Relaxed surfaces of Rh2As (Fm-3m)

Miller indices refer to the conventional cell with roughly a = 5.7 Å. A slab's termination, or an adsorbate's site, needn't be the most stable one. Unless it was free, the lattice is the bulk crystal's, which may come from another functional.

A (100) slab (6 As and 12 Rh atoms), relaxed in r2SCAN:
18
Lattice="5.6916 0 0 0 5.6916 0 0 0 22.8774" pbc="T T F"
As 0 0 7.483
Rh 1.462 1.465 8.65
Rh 4.23 1.465 8.65
Rh 1.462 4.227 8.65
Rh 4.23 4.227 8.65
As 2.846 0 10.007
As 0 2.846 10.012
Rh 1.421 1.423 11.439
Rh 4.27 1.423 11.439
Rh 1.421 4.269 11.439
Rh 4.27 4.269 11.439
As 0 0 12.865
As 2.846 2.846 12.871
Rh 1.462 1.381 14.227
Rh 4.23 1.381 14.227
Rh 1.462 4.311 14.227
Rh 4.23 4.311 14.227
As 0 2.846 15.394

A (100) slab with C added as an adsorbate (12 As, 1 C and 24 Rh atoms), relaxed in r2SCAN with the first 22 atoms held:
37
Lattice="5.6916 5.6916 0 -5.6916 5.6916 0 0 0 22.8774" pbc="T T F"
As 0 0 6.233
As 0 5.692 6.233
Rh -1.462 1.465 7.4
Rh 1.462 1.465 7.4
Rh -1.462 4.227 7.4
Rh 1.462 4.227 7.4
Rh -1.462 7.157 7.4
Rh 1.462 7.157 7.4
Rh -1.462 9.918 7.4
Rh 1.462 9.918 7.4
As 0 2.846 8.762
As -2.846 5.692 8.757
As 2.846 5.692 8.757
As 0 8.537 8.762
Rh -1.421 1.423 10.189
Rh 1.421 1.423 10.189
Rh -1.421 4.269 10.189
Rh 1.421 4.269 10.189
Rh -1.421 7.115 10.189
Rh 1.421 7.115 10.189
Rh -1.421 9.96 10.189
Rh 1.421 9.96 10.189
As 2.846 2.856 11.616
As 0.007 5.691 11.611
As 5.685 5.692 11.612
As 2.845 8.529 11.614
Rh -1.413 1.43 12.974
Rh 1.413 4.263 12.976
Rh 1.412 7.122 12.974
Rh -1.411 9.953 12.977
Rh -4.205 4.335 13.062
Rh -1.487 4.334 13.062
Rh -1.486 7.048 13.064
Rh -4.205 7.05 13.064
C -2.846 5.692 13.614
As -0.001 2.846 14.258
As 0.002 8.537 14.259

A (100) slab with O added as an adsorbate (12 As, 1 O and 24 Rh atoms), relaxed in r2SCAN with the first 22 atoms held:
37
Lattice="5.6916 5.6916 0 -5.6916 5.6916 0 0 0 22.8774" pbc="T T F"
As 0 0 6.233
As 0 5.692 6.233
Rh -1.462 1.465 7.4
Rh 1.462 1.465 7.4
Rh -1.462 4.227 7.4
Rh 1.462 4.227 7.4
Rh -1.462 7.157 7.4
Rh 1.462 7.157 7.4
Rh -1.462 9.918 7.4
Rh 1.462 9.918 7.4
As 0 2.846 8.762
As -2.846 5.692 8.757
As 2.846 5.692 8.757
As 0 8.537 8.762
Rh -1.421 1.423 10.189
Rh 1.421 1.423 10.189
Rh -1.421 4.269 10.189
Rh 1.421 4.269 10.189
Rh -1.421 7.115 10.189
Rh 1.421 7.115 10.189
Rh -1.421 9.96 10.189
Rh 1.421 9.96 10.189
As -2.846 2.871 11.619
As -5.666 5.692 11.615
As -0.025 5.692 11.615
As -2.846 8.513 11.619
Rh -1.42 1.423 12.949
Rh 1.421 4.269 12.948
Rh 1.42 7.115 12.949
Rh -1.42 9.961 12.949
Rh -4.214 4.329 13.105
Rh -1.477 4.329 13.105
Rh -4.214 7.055 13.106
Rh -1.477 7.055 13.107
O -2.845 5.692 13.976
As 0 2.847 14.217
As 0.001 8.538 14.218
